Relaxed structures from a DFT study of N2 adsorbed on bare cubic TaN(100), distorted

They can include metastable forms and reference structures, such as a clean host or a free molecule. Learned potentials proposed many of the starting structures, and made any amorphous part.

A slab (N50Ta48), relaxed in r2SCAN+rVV10 with the first 32 atoms held:
98
Lattice="12.4087 0 0 0 12.4087 0 0 0 22" pbc="T T F"
N 0 0 5
N 3.102 0 5
N 6.204 0 5
N 9.306 0 5
Ta 1.551 1.551 5
Ta 4.653 1.551 5
Ta 7.755 1.551 5
Ta 10.858 1.551 5
N 0 3.102 5
N 3.102 3.102 5
N 6.204 3.102 5
N 9.306 3.102 5
Ta 1.551 4.653 5
Ta 4.653 4.653 5
Ta 7.755 4.653 5
Ta 10.858 4.653 5
N 0 6.204 5
N 3.102 6.204 5
N 6.204 6.204 5
N 9.306 6.204 5
Ta 1.551 7.755 5
Ta 4.653 7.755 5
Ta 7.755 7.755 5
Ta 10.858 7.755 5
N 0 9.306 5
N 3.102 9.306 5
N 6.204 9.306 5
N 9.306 9.306 5
Ta 1.551 10.858 5
Ta 4.653 10.858 5
Ta 7.755 10.858 5
Ta 10.858 10.858 5
Ta 9.178 0.02 7.126
N 4.633 1.377 7.106
N 10.875 1.364 7.134
N 1.528 1.745 7.068
N 7.736 1.715 7.119
Ta 3.285 3.097 7.148
Ta 9.451 3.086 7.103
N 1.535 4.448 7.074
N 7.753 4.486 7.112
N 4.622 4.826 7.105
N 10.845 4.816 7.135
Ta 9.171 6.191 7.126
N 4.617 7.564 7.107
N 10.858 7.579 7.147
N 1.629 7.935 7.104
N 7.786 7.932 7.147
Ta 9.479 9.302 7.114
N 1.641 10.667 7.106
N 7.794 10.687 7.147
N 4.616 11.048 7.11
N 10.852 11.027 7.145
Ta 2.924 0.018 7.168
Ta 6.053 3.105 7.192
Ta 0.14 6.192 7.226
Ta 2.918 6.182 7.161
Ta 6.301 6.213 7.218
Ta 3.343 9.306 7.157
Ta 6.082 9.311 7.177
Ta 12.341 9.304 7.214
Ta 0.154 12.396 7.211
Ta 6.304 12.4 7.226
Ta 12.189 3.099 7.281
Ta 1.592 1.448 9.167
Ta 7.626 1.444 9.222
Ta 4.775 1.467 9.22
N 9.142 3.132 9.227
Ta 4.778 4.736 9.219
Ta 1.58 4.769 9.176
Ta 7.63 4.77 9.221
Ta 7.631 7.649 9.244
Ta 4.77 7.665 9.228
Ta 1.45 7.839 9.221
Ta 11.001 7.862 9.248
Ta 11.004 10.735 9.248
Ta 1.454 10.768 9.222
Ta 4.773 10.95 9.231
Ta 7.636 10.969 9.245
N 3.176 3.099 9.346
N 9.339 9.307 9.347
N 9.298 0.004 9.362
Ta 10.9 1.698 9.406
N 0.289 3.113 9.416
Ta 10.907 4.452 9.435
N 9.293 6.205 9.355
N 3.144 9.304 9.358
N 12.388 0.019 9.534
N 6.205 3.103 9.523
N 12.376 6.175 9.533
N 3.099 6.257 9.461
N 6.242 9.31 9.537
N 3.098 12.353 9.469
N 6.195 6.216 9.929
N 0.042 9.304 9.936
N 6.202 12.403 9.931
N 10.845 2.835 11.06
N 10.788 3.933 11.54

A slab (N50Ta48), relaxed in r2SCAN+rVV10 with the first 32 atoms held:
98
Lattice="12.4087 0 0 0 12.4087 0 0 0 22" pbc="T T F"
N 0 0 5
N 3.102 0 5
N 6.204 0 5
N 9.306 0 5
Ta 1.551 1.551 5
Ta 4.653 1.551 5
Ta 7.755 1.551 5
Ta 10.858 1.551 5
N 0 3.102 5
N 3.102 3.102 5
N 6.204 3.102 5
N 9.306 3.102 5
Ta 1.551 4.653 5
Ta 4.653 4.653 5
Ta 7.755 4.653 5
Ta 10.858 4.653 5
N 0 6.204 5
N 3.102 6.204 5
N 6.204 6.204 5
N 9.306 6.204 5
Ta 1.551 7.755 5
Ta 4.653 7.755 5
Ta 7.755 7.755 5
Ta 10.858 7.755 5
N 0 9.306 5
N 3.102 9.306 5
N 6.204 9.306 5
N 9.306 9.306 5
Ta 1.551 10.858 5
Ta 4.653 10.858 5
Ta 7.755 10.858 5
Ta 10.858 10.858 5
N 4.644 1.36 7.131
N 10.848 1.367 7.135
N 1.623 1.714 7.106
N 7.818 1.733 7.106
Ta 3.3 3.102 7.121
Ta 9.517 3.105 7.117
N 1.599 4.477 7.121
N 7.797 4.474 7.102
N 4.646 4.849 7.136
N 10.845 4.846 7.133
Ta 2.933 6.209 7.137
N 10.815 7.555 7.115
N 1.574 7.949 7.113
N 7.818 7.937 7.108
Ta 3.253 9.356 7.122
N 1.508 10.685 7.064
N 7.794 10.687 7.107
N 4.685 11.039 7.141
N 10.874 11.062 7.097
Ta 6.359 0.004 7.203
Ta 6.126 3.101 7.209
Ta 12.329 3.101 7.215
Ta 0.123 6.203 7.228
Ta 6.34 6.223 7.196
Ta 9.109 6.201 7.154
N 4.617 7.603 7.157
Ta 6.126 9.304 7.222
Ta 9.493 9.324 7.156
Ta 12.266 9.309 7.22
Ta 2.948 12.364 7.181
Ta 9.125 12.407 7.156
Ta 0.162 0.01 7.26
Ta 1.452 1.603 9.214
Ta 7.65 1.616 9.216
Ta 10.979 1.644 9.236
Ta 4.777 1.654 9.232
Ta 1.448 4.64 9.224
Ta 4.777 4.555 9.233
Ta 7.649 4.595 9.213
Ta 10.977 4.582 9.237
Ta 1.459 7.662 9.204
Ta 7.658 7.834 9.223
Ta 10.943 7.782 9.208
Ta 4.818 10.753 9.247
Ta 7.67 10.781 9.224
Ta 10.93 10.77 9.201
N 9.295 0.007 9.324
N 3.159 0.059 9.34
N 3.089 6.192 9.347
N 9.285 6.196 9.331
Ta 4.802 7.879 9.256
Ta 1.542 10.918 9.31
N 3.119 3.115 9.39
N 9.335 3.11 9.401
N 3.141 9.283 9.354
N 12.335 0.022 9.549
N 6.178 6.211 9.549
N 9.338 9.29 9.459
N 6.199 0.002 9.556
N 0.053 9.28 9.581
N 12.359 6.188 9.665
N 0.031 3.108 9.849
N 6.237 3.108 9.875
N 6.244 9.309 9.94
N 1.657 11.014 11.412
N 1.74 11.046 12.524

A slab (N50Ta48), relaxed in r2SCAN+rVV10 with the first 32 atoms held:
98
Lattice="12.4087 0 0 0 12.4087 0 0 0 22" pbc="T T F"
N 0 0 5
N 3.102 0 5
N 6.204 0 5
N 9.306 0 5
Ta 1.551 1.551 5
Ta 4.653 1.551 5
Ta 7.755 1.551 5
Ta 10.858 1.551 5
N 0 3.102 5
N 3.102 3.102 5
N 6.204 3.102 5
N 9.306 3.102 5
Ta 1.551 4.653 5
Ta 4.653 4.653 5
Ta 7.755 4.653 5
Ta 10.858 4.653 5
N 0 6.204 5
N 3.102 6.204 5
N 6.204 6.204 5
N 9.306 6.204 5
Ta 1.551 7.755 5
Ta 4.653 7.755 5
Ta 7.755 7.755 5
Ta 10.858 7.755 5
N 0 9.306 5
N 3.102 9.306 5
N 6.204 9.306 5
N 9.306 9.306 5
Ta 1.551 10.858 5
Ta 4.653 10.858 5
Ta 7.755 10.858 5
Ta 10.858 10.858 5
Ta 9.152 0.011 7.116
N 4.602 1.37 7.106
N 10.855 1.366 7.141
N 1.599 1.739 7.103
Ta 3.316 3.118 7.145
Ta 9.472 3.09 7.113
N 1.611 4.473 7.108
N 7.795 4.486 7.126
N 10.844 4.824 7.137
N 4.651 4.858 7.111
Ta 9.173 6.245 7.148
N 4.67 7.551 7.092
N 10.888 7.581 7.136
N 1.587 7.929 7.108
N 7.719 7.929 7.087
Ta 9.441 9.267 7.124
N 1.606 10.663 7.106
N 7.774 10.688 7.137
N 4.583 11.046 7.108
N 10.827 11.013 7.147
Ta 6.286 0.005 7.222
N 7.765 1.731 7.151
Ta 6.072 3.107 7.215
Ta 12.329 3.1 7.219
Ta 0.158 6.195 7.193
Ta 2.912 6.208 7.156
Ta 3.305 9.282 7.159
Ta 6.055 9.31 7.211
Ta 12.325 9.307 7.231
Ta 0.139 12.397 7.19
Ta 2.881 12.405 7.155
Ta 6.365 6.21 7.278
Ta 7.634 1.449 9.246
Ta 4.772 1.492 9.225
Ta 1.441 1.632 9.222
Ta 10.989 1.662 9.239
Ta 10.987 4.54 9.237
Ta 1.43 4.572 9.221
Ta 4.729 4.614 9.203
Ta 7.666 4.736 9.216
Ta 1.44 7.832 9.223
Ta 4.71 7.806 9.194
Ta 10.996 7.862 9.239
Ta 10.987 10.738 9.246
Ta 1.44 10.772 9.224
Ta 4.766 10.949 9.222
Ta 7.625 10.988 9.24
N 9.297 0.004 9.346
N 3.066 6.202 9.34
N 9.372 6.157 9.336
Ta 7.711 7.663 9.33
N 9.328 9.322 9.349
N 3.069 0.008 9.356
N 3.137 3.085 9.402
N 9.322 3.093 9.352
N 3.135 9.331 9.418
N 12.398 6.201 9.542
N 6.226 9.339 9.533
N 12.38 12.404 9.538
N 6.249 3.1 9.6
N 6.082 6.192 9.608
N 6.176 0.01 9.916
N 0.025 3.095 9.919
N 0.023 9.305 9.924
N 7.826 7.583 11.437
N 7.919 7.576 12.549

A slab (N50Ta48), relaxed in rev-vdW-DF2 with the first 32 atoms held:
98
Lattice="12.4534 0 0 0 12.4534 0 0 0 22.0792" pbc="T T F"
N 0 0 5.018
N 3.113 0 5.018
N 6.226 0 5.018
N 9.339 0 5.018
Ta 1.557 1.557 5.018
Ta 4.67 1.557 5.018
Ta 7.783 1.557 5.018
Ta 10.897 1.557 5.018
N 0 3.113 5.018
N 3.113 3.113 5.018
N 6.226 3.113 5.018
N 9.339 3.113 5.018
Ta 1.557 4.67 5.018
Ta 4.67 4.67 5.018
Ta 7.783 4.67 5.018
Ta 10.897 4.67 5.018
N 0 6.226 5.018
N 3.113 6.226 5.018
N 6.226 6.226 5.018
N 9.339 6.226 5.018
Ta 1.557 7.783 5.018
Ta 4.67 7.783 5.018
Ta 7.783 7.783 5.018
Ta 10.897 7.783 5.018
N 0 9.339 5.018
N 3.113 9.339 5.018
N 6.226 9.339 5.018
N 9.339 9.339 5.018
Ta 1.557 10.897 5.018
Ta 4.67 10.897 5.018
Ta 7.783 10.897 5.018
Ta 10.897 10.897 5.018
N 4.657 1.384 7.148
N 1.553 1.731 7.119
N 7.778 1.714 7.145
Ta 9.491 3.103 7.143
N 1.557 4.487 7.126
N 7.789 4.505 7.142
N 4.65 4.841 7.146
N 4.655 7.605 7.148
N 1.595 7.963 7.149
N 1.606 10.706 7.149
Ta 9.216 0.006 7.171
N 10.907 1.374 7.163
Ta 3.287 3.111 7.175
Ta 6.092 3.115 7.222
N 10.887 4.832 7.157
Ta 2.953 6.229 7.186
Ta 6.334 6.231 7.245
Ta 9.211 6.219 7.173
N 10.897 7.618 7.167
N 7.799 7.953 7.17
Ta 3.317 9.338 7.18
Ta 6.105 9.342 7.216
Ta 9.489 9.338 7.162
N 7.803 10.728 7.17
N 4.653 11.072 7.151
N 10.895 11.057 7.164
Ta 0.138 12.444 7.237
Ta 2.958 12.448 7.194
Ta 12.264 3.112 7.263
Ta 0.125 6.215 7.253
Ta 12.359 9.338 7.254
Ta 6.335 12.446 7.252
Ta 1.594 1.462 9.224
Ta 1.579 4.775 9.234
Ta 4.76 1.491 9.263
Ta 7.674 1.46 9.258
N 9.184 3.137 9.279
Ta 4.763 4.728 9.261
Ta 7.677 4.773 9.258
Ta 4.753 7.724 9.269
Ta 7.681 7.707 9.278
Ta 1.492 7.812 9.263
Ta 11 7.862 9.277
Ta 11.001 10.809 9.276
Ta 1.498 10.865 9.263
Ta 4.754 10.955 9.273
Ta 7.684 10.974 9.28
N 9.338 0.001 9.42
Ta 10.941 1.702 9.441
N 0.257 3.122 9.428
N 3.18 3.11 9.405
N 9.336 6.228 9.413
N 3.153 9.337 9.431
N 9.344 9.34 9.413
Ta 10.948 4.492 9.451
N 3.111 6.267 9.517
N 3.11 12.409 9.53
N 12.434 0.019 9.57
N 6.223 3.111 9.557
N 12.422 6.205 9.573
N 6.243 9.341 9.587
N 6.207 6.242 9.843
N 0.052 9.34 9.767
N 6.213 12.439 9.847
N 10.893 2.85 11.11
N 10.855 3.953 11.588

A slab (N50Ta48), relaxed in vdW-DF2 with the first 32 atoms held:
98
Lattice="12.7711 0 0 0 12.7711 0 0 0 22.6424" pbc="T T F"
N 0 0 5.146
N 3.193 0 5.146
N 6.385 0 5.146
N 9.578 0 5.146
Ta 1.596 1.596 5.146
Ta 4.789 1.596 5.146
Ta 7.981 1.596 5.146
Ta 11.175 1.596 5.146
N 0 3.193 5.146
N 3.193 3.193 5.146
N 6.385 3.193 5.146
N 9.578 3.193 5.146
Ta 1.596 4.789 5.146
Ta 4.789 4.789 5.146
Ta 7.981 4.789 5.146
Ta 11.175 4.789 5.146
N 0 6.385 5.146
N 3.193 6.385 5.146
N 6.385 6.385 5.146
N 9.578 6.385 5.146
Ta 1.596 7.981 5.146
Ta 4.789 7.981 5.146
Ta 7.981 7.981 5.146
Ta 11.175 7.981 5.146
N 0 9.578 5.146
N 3.193 9.578 5.146
N 6.385 9.578 5.146
N 9.578 9.578 5.146
Ta 1.596 11.175 5.146
Ta 4.789 11.175 5.146
Ta 7.981 11.175 5.146
Ta 11.175 11.175 5.146
Ta 9.513 0.127 7.346
N 4.76 1.421 7.345
N 11.291 1.416 7.331
N 1.549 1.797 7.292
Ta 9.671 3.079 7.339
N 1.583 4.567 7.295
N 7.993 4.617 7.327
N 11.122 4.909 7.319
N 4.717 4.973 7.328
Ta 9.431 6.392 7.328
N 4.741 7.797 7.329
N 1.68 8.151 7.334
Ta 9.764 9.559 7.323
N 1.711 10.963 7.32
N 4.734 11.365 7.337
Ta 2.998 0.018 7.381
N 7.881 1.745 7.356
Ta 3.382 3.179 7.367
Ta 6.205 3.208 7.392
Ta 2.971 6.351 7.364
N 11.166 7.784 7.405
N 8.017 8.179 7.396
Ta 3.461 9.584 7.362
Ta 6.267 9.601 7.397
N 8.063 11.071 7.365
N 11.152 11.355 7.373
Ta 0.188 12.736 7.417
Ta 0.128 6.357 7.453
Ta 6.46 6.398 7.462
Ta 12.718 9.566 7.457
Ta 6.45 12.76 7.5
Ta 12.547 3.199 7.567
Ta 1.664 1.483 9.467
Ta 4.942 1.495 9.543
Ta 7.833 1.48 9.543
N 9.392 3.242 9.499
Ta 4.936 4.881 9.525
Ta 7.821 4.914 9.523
Ta 1.558 4.957 9.491
Ta 4.919 7.862 9.534
Ta 1.477 8.107 9.535
Ta 1.493 11.063 9.524
N 9.563 0.027 9.626
N 3.281 3.159 9.563
N 9.516 6.366 9.608
Ta 7.821 7.826 9.563
Ta 11.349 8.134 9.57
N 3.221 9.564 9.586
N 9.67 9.599 9.594
Ta 11.363 11.042 9.55
Ta 4.953 11.298 9.556
Ta 7.866 11.331 9.55
Ta 11.207 1.754 9.714
N 0.324 3.206 9.72
Ta 11.199 4.585 9.72
N 3.18 6.424 9.686
N 3.207 12.718 9.719
N 12.766 0.04 9.795
N 6.37 3.19 9.787
N 12.713 6.37 9.833
N 6.444 9.588 9.779
N 6.362 6.387 10.28
N 0.048 9.594 10.295
N 6.399 12.763 10.297
N 11.149 2.921 11.412
N 11.092 4.009 11.912

A slab (N50Ta48), relaxed in RPBE with the first 32 atoms held:
98
Lattice="12.5552 0 0 0 12.5552 0 0 0 22.2596" pbc="T T F"
N 0 0 5.059
N 3.139 0 5.059
N 6.277 0 5.059
N 9.416 0 5.059
Ta 1.569 1.569 5.059
Ta 4.708 1.569 5.059
Ta 7.846 1.569 5.059
Ta 10.986 1.569 5.059
N 0 3.139 5.059
N 3.139 3.139 5.059
N 6.277 3.139 5.059
N 9.416 3.139 5.059
Ta 1.569 4.708 5.059
Ta 4.708 4.708 5.059
Ta 7.846 4.708 5.059
Ta 10.986 4.708 5.059
N 0 6.277 5.059
N 3.139 6.277 5.059
N 6.277 6.277 5.059
N 9.416 6.277 5.059
Ta 1.569 7.846 5.059
Ta 4.708 7.846 5.059
Ta 7.846 7.846 5.059
Ta 10.986 7.846 5.059
N 0 9.416 5.059
N 3.139 9.416 5.059
N 6.277 9.416 5.059
N 9.416 9.416 5.059
Ta 1.569 10.986 5.059
Ta 4.708 10.986 5.059
Ta 7.846 10.986 5.059
Ta 10.986 10.986 5.059
Ta 9.291 0.015 7.221
N 4.686 1.399 7.197
N 11 1.385 7.217
N 1.554 1.75 7.163
N 7.835 1.732 7.202
Ta 3.313 3.135 7.235
Ta 9.56 3.128 7.199
N 1.56 4.517 7.169
N 7.847 4.54 7.197
N 4.676 4.877 7.196
N 10.977 4.87 7.216
Ta 2.967 6.27 7.245
Ta 9.287 6.263 7.221
N 4.678 7.664 7.195
N 10.979 7.675 7.228
N 1.635 8.029 7.194
N 7.876 8.02 7.229
Ta 3.362 9.416 7.249
Ta 9.577 9.413 7.21
N 1.645 10.794 7.196
N 7.88 10.815 7.23
N 4.679 11.167 7.199
N 10.976 11.152 7.228
Ta 2.973 0.004 7.252
Ta 6.137 3.141 7.273
Ta 12.347 3.137 7.34
Ta 0.125 6.268 7.304
Ta 6.371 6.284 7.282
Ta 6.162 9.419 7.267
Ta 12.483 9.414 7.283
Ta 0.139 12.541 7.29
Ta 6.374 12.548 7.29
Ta 1.605 1.465 9.278
Ta 4.818 1.486 9.328
Ta 7.713 1.464 9.323
Ta 1.592 4.827 9.287
Ta 4.822 4.788 9.327
Ta 7.716 4.823 9.322
Ta 7.717 7.743 9.346
Ta 4.811 7.762 9.338
Ta 1.484 7.916 9.327
Ta 11.128 7.951 9.348
Ta 1.488 10.912 9.329
Ta 11.131 10.865 9.349
Ta 4.814 11.073 9.34
Ta 7.724 11.095 9.348
N 9.249 3.169 9.354
N 9.397 0.006 9.491
Ta 11.026 1.712 9.516
N 0.276 3.149 9.516
N 3.212 3.133 9.472
N 9.389 6.278 9.481
N 3.181 9.414 9.503
N 9.453 9.417 9.478
N 6.265 3.138 9.641
Ta 11.033 4.501 9.55
N 3.13 6.322 9.598
N 12.526 6.253 9.65
N 3.129 12.508 9.607
N 12.539 0.015 9.655
N 6.304 9.421 9.661
N 6.26 6.291 10.023
N 0.052 9.414 10.006
N 6.267 12.547 10.025
N 10.98 2.851 11.2
N 10.938 3.96 11.689
